Relaxed structures: R-3m KHoS2(0001) on P-3m1 MgAl2C2(0001)

6 cells of KHoS2(0001) on 8 of MgAl2C2(0001), with [1-100] along [11-20]; the film is strained by −2.8% and −2.8% in the plane and +2.1% along its normal. The learned potential PET-MAD placed the film on the substrate, for up to three pairs of terminations. DFT then relaxed up to 6 Å on each side of the interface, with the rest of the substrate held and the rest of the film rigid, and the same atoms of each slab alone.

The interface (64 Al, 64 C, 18 Ho, 18 K, 32 Mg and 36 S atoms), relaxed in r2SCAN+rVV10:
232
Lattice="6.7324 0 0 0 11.6609 0 0 0 60.48" pbc="T T F"
Al 1.682 0.975 7.01
Al 5.049 0.975 7.01
Al 3.366 3.891 7.01
Al 6.732 3.891 7.01
Al 1.682 6.806 7.01
Al 5.049 6.806 7.01
Al 3.366 9.721 7.01
Al 6.732 9.721 7.01
C 0 1.946 7.441
C 3.366 1.946 7.441
C 1.683 4.861 7.441
C 5.049 4.861 7.441
C 0 7.776 7.441
C 3.366 7.776 7.441
C 1.683 10.692 7.441
C 5.049 10.692 7.441
Mg 0.001 0.004 9.027
Mg 3.367 0.004 9.027
Mg 1.684 2.919 9.027
Mg 5.05 2.919 9.027
Mg 0.001 5.834 9.027
Mg 3.367 5.834 9.027
Mg 1.684 8.75 9.027
Mg 5.05 8.75 9.027
C 1.684 0.973 10.583
C 5.05 0.973 10.583
C 0.001 3.888 10.583
C 3.367 3.888 10.583
C 1.684 6.803 10.583
C 5.05 6.803 10.583
C 0.001 9.719 10.583
C 3.367 9.719 10.583
Al -0.001 1.945 11.044
Al 3.366 1.945 11.044
Al 1.683 4.86 11.044
Al 5.049 4.86 11.044
Al -0.001 7.775 11.044
Al 3.366 7.775 11.044
Al 1.683 10.69 11.044
Al 5.049 10.69 11.044
Al 1.683 0.972 12.776
Al 5.049 0.972 12.776
Al 0 3.887 12.776
Al 3.366 3.887 12.776
Al 1.683 6.802 12.776
Al 5.049 6.802 12.776
Al 0 9.717 12.776
Al 3.366 9.717 12.776
C 0 1.944 13.24
C 3.366 1.944 13.24
C 1.683 4.859 13.24
C 5.049 4.859 13.24
C 0 7.774 13.24
C 3.366 7.774 13.24
C 1.683 10.689 13.24
C 5.049 10.689 13.24
Mg 0 0 14.794
Mg 3.366 0 14.794
Mg 1.683 2.915 14.794
Mg 5.049 2.915 14.794
Mg 0 5.83 14.794
Mg 3.366 5.83 14.794
Mg 1.683 8.746 14.794
Mg 5.049 8.746 14.794
C 1.683 0.972 16.347
C 5.049 0.972 16.347
C 0 3.887 16.347
C 3.366 3.887 16.347
C 1.683 6.802 16.347
C 5.049 6.802 16.347
C 0 9.717 16.347
C 3.366 9.717 16.347
Al 0 1.944 16.812
Al 3.366 1.944 16.812
Al 1.683 4.859 16.812
Al 5.049 4.859 16.812
Al 0 7.774 16.812
Al 3.366 7.774 16.812
Al 1.683 10.689 16.812
Al 5.049 10.689 16.812
Al 1.683 0.972 18.536
Al 5.049 0.972 18.536
Al 0 3.887 18.536
Al 3.366 3.887 18.536
Al 1.683 6.802 18.536
Al 5.049 6.802 18.536
Al 0 9.717 18.536
Al 3.366 9.717 18.536
C 0 1.944 19
C 3.366 1.944 19
C 1.683 4.859 19
C 5.049 4.859 19
C 0 7.774 19
C 3.366 7.774 19
C 1.683 10.689 19
C 5.049 10.689 19
Mg 0 0 20.554
Mg 3.366 0 20.554
Mg 1.683 2.915 20.554
Mg 5.049 2.915 20.554
Mg 0 5.83 20.554
Mg 3.366 5.83 20.554
Mg 1.683 8.746 20.554
Mg 5.049 8.746 20.554
C 1.683 0.972 22.107
C 5.049 0.972 22.107
C 0 3.887 22.107
C 3.366 3.887 22.107
C 1.683 6.802 22.107
C 5.049 6.802 22.107
C 0 9.717 22.107
C 3.366 9.717 22.107
Al 0 1.944 22.572
Al 3.366 1.944 22.572
Al 1.683 4.859 22.572
Al 5.049 4.859 22.572
Al 0 7.774 22.572
Al 3.366 7.774 22.572
Al 1.683 10.689 22.572
Al 5.049 10.689 22.572
Al 1.683 0.968 24.31
Al 5.049 0.973 24.307
Al 0.001 3.887 24.307
Al 3.366 3.887 24.307
Al 1.683 6.801 24.31
Al 5.049 6.805 24.303
Al 0.001 9.717 24.31
Al 3.366 9.717 24.31
C 0.001 1.943 24.77
C 3.365 1.943 24.77
C 1.683 4.859 24.771
C 5.049 4.86 24.765
C 0.001 7.773 24.771
C 3.366 7.773 24.771
C 1.683 10.688 24.776
C 5.049 10.689 24.771
Mg 1.683 2.907 26.331
Mg 5.05 2.919 26.334
Mg 3.391 5.832 26.332
Mg 6.709 5.833 26.332
Mg 1.683 8.743 26.346
Mg 5.049 8.745 26.342
Mg 3.387 11.658 26.341
Mg 6.713 11.657 26.341
C 5.049 0.965 27.894
C 3.372 3.887 27.909
C 6.729 3.886 27.909
C 5.05 6.795 27.89
C -0.001 9.715 27.933
C 3.369 9.714 27.934
C 1.684 0.979 27.967
C 1.683 6.806 27.957
Al 3.382 1.947 28.344
Al 6.717 1.946 28.345
Al 1.684 4.852 28.302
Al 1.684 10.688 28.337
Al 5.051 4.86 28.36
Al 3.381 7.767 28.353
Al 6.719 7.768 28.353
Al 5.05 10.69 28.375
K 1.69 1.15 31.772
K 1.682 5.053 31.794
K 1.69 8.925 31.765
S 6.172 1.153 33.644
S 2.827 3.097 33.646
S 2.829 6.986 33.649
S 6.173 8.924 33.644
S 2.829 10.868 33.643
S 6.167 5.04 33.651
Ho 3.957 1.152 35.161
Ho 0.553 3.095 35.169
Ho 3.955 5.039 35.166
Ho 0.553 6.984 35.171
Ho 3.958 8.928 35.163
Ho 0.555 10.869 35.166
S 1.702 1.151 36.683
S 5.053 3.094 36.693
S 1.7 5.039 36.685
S 5.053 6.984 36.694
S 1.702 8.927 36.684
S 5.054 10.87 36.691
K 6.182 1.152 38.867
K 2.816 3.096 38.867
K 6.182 5.039 38.867
K 2.816 6.982 38.867
K 6.182 8.926 38.867
K 2.816 10.869 38.867
S 3.938 1.153 41.057
S 0.572 3.096 41.057
S 3.938 5.04 41.057
S 0.572 6.983 41.057
S 3.938 8.927 41.057
S 0.572 10.87 41.057
Ho 1.695 1.152 42.579
Ho 5.061 3.096 42.579
Ho 1.695 5.039 42.579
Ho 5.061 6.983 42.579
Ho 1.695 8.926 42.579
Ho 5.061 10.87 42.579
S 6.183 1.152 44.101
S 2.816 3.096 44.101
S 6.183 5.039 44.101
S 2.816 6.983 44.101
S 6.183 8.926 44.101
S 2.816 10.87 44.101
K 3.938 1.152 46.289
K 0.572 3.096 46.289
K 3.938 5.039 46.289
K 0.572 6.982 46.289
K 3.938 8.926 46.289
K 0.572 10.869 46.289
S 1.682 1.153 48.448
S 5.07 3.096 48.442
S 1.682 5.04 48.448
S 5.07 6.983 48.442
S 1.682 8.927 48.448
S 5.07 10.87 48.442
Ho 6.166 1.148 50
Ho 2.83 3.093 49.981
Ho 6.166 5.035 50
Ho 2.83 6.98 49.981
Ho 6.166 8.922 50
Ho 2.83 10.867 49.981
S 3.946 1.153 51.517
S 0.566 3.095 51.536
S 3.946 5.04 51.517
S 0.566 6.982 51.536
S 3.946 8.926 51.517
S 0.566 10.869 51.536
K 1.714 1.149 53.423
K 1.714 5.037 53.423
K 1.714 8.924 53.423

The strained slab of R-3m KHoS2(0001) alone (18 Ho, 18 K and 36 S atoms), relaxed in r2SCAN+rVV10:
72
Lattice="6.7324 0 0 0 11.6609 0 0 0 35.84" pbc="T T F"
K 1.682 1.149 7.126
K 1.681 5.037 7.127
K 1.681 8.923 7.126
S 6.174 1.15 8.987
S 2.828 3.093 8.977
S 6.174 5.037 8.988
S 2.828 6.98 8.978
S 6.174 8.923 8.988
S 2.828 10.867 8.977
Ho 3.959 1.149 10.498
Ho 0.555 3.092 10.511
Ho 3.959 5.036 10.499
Ho 0.555 6.979 10.512
Ho 3.959 8.923 10.499
Ho 0.555 10.867 10.511
S 1.705 1.15 12.022
S 5.053 3.093 12.029
S 1.705 5.037 12.022
S 5.053 6.98 12.029
S 1.705 8.924 12.022
S 5.053 10.867 12.029
K 6.184 1.15 14.208
K 2.818 3.093 14.208
K 6.184 5.037 14.208
K 2.818 6.98 14.208
K 6.184 8.924 14.208
K 2.818 10.867 14.208
S 3.94 1.151 16.398
S 0.574 3.094 16.398
S 3.94 5.037 16.398
S 0.574 6.981 16.398
S 3.94 8.925 16.398
S 0.574 10.868 16.398
Ho 1.697 1.15 17.919
Ho 5.063 3.094 17.919
Ho 1.697 5.037 17.919
Ho 5.063 6.981 17.919
Ho 1.697 8.924 17.919
Ho 5.063 10.867 17.919
S 6.184 1.15 19.442
S 2.818 3.094 19.442
S 6.184 5.037 19.442
S 2.818 6.981 19.442
S 6.184 8.924 19.442
S 2.818 10.867 19.442
K 3.94 1.15 21.63
K 0.574 3.093 21.63
K 3.94 5.037 21.63
K 0.574 6.98 21.63
K 3.94 8.924 21.63
K 0.574 10.867 21.63
S 1.684 1.151 23.789
S 5.072 3.094 23.783
S 1.684 5.038 23.789
S 5.072 6.981 23.783
S 1.684 8.925 23.789
S 5.072 10.868 23.783
Ho 6.168 1.145 25.341
Ho 2.832 3.091 25.322
Ho 6.168 5.032 25.341
Ho 2.832 6.978 25.322
Ho 6.168 8.919 25.341
Ho 2.832 10.865 25.322
S 3.948 1.15 26.858
S 0.568 3.093 26.877
S 3.948 5.037 26.858
S 0.568 6.98 26.877
S 3.948 8.924 26.858
S 0.568 10.867 26.877
K 1.716 1.147 28.764
K 1.716 5.034 28.764
K 1.716 8.921 28.764
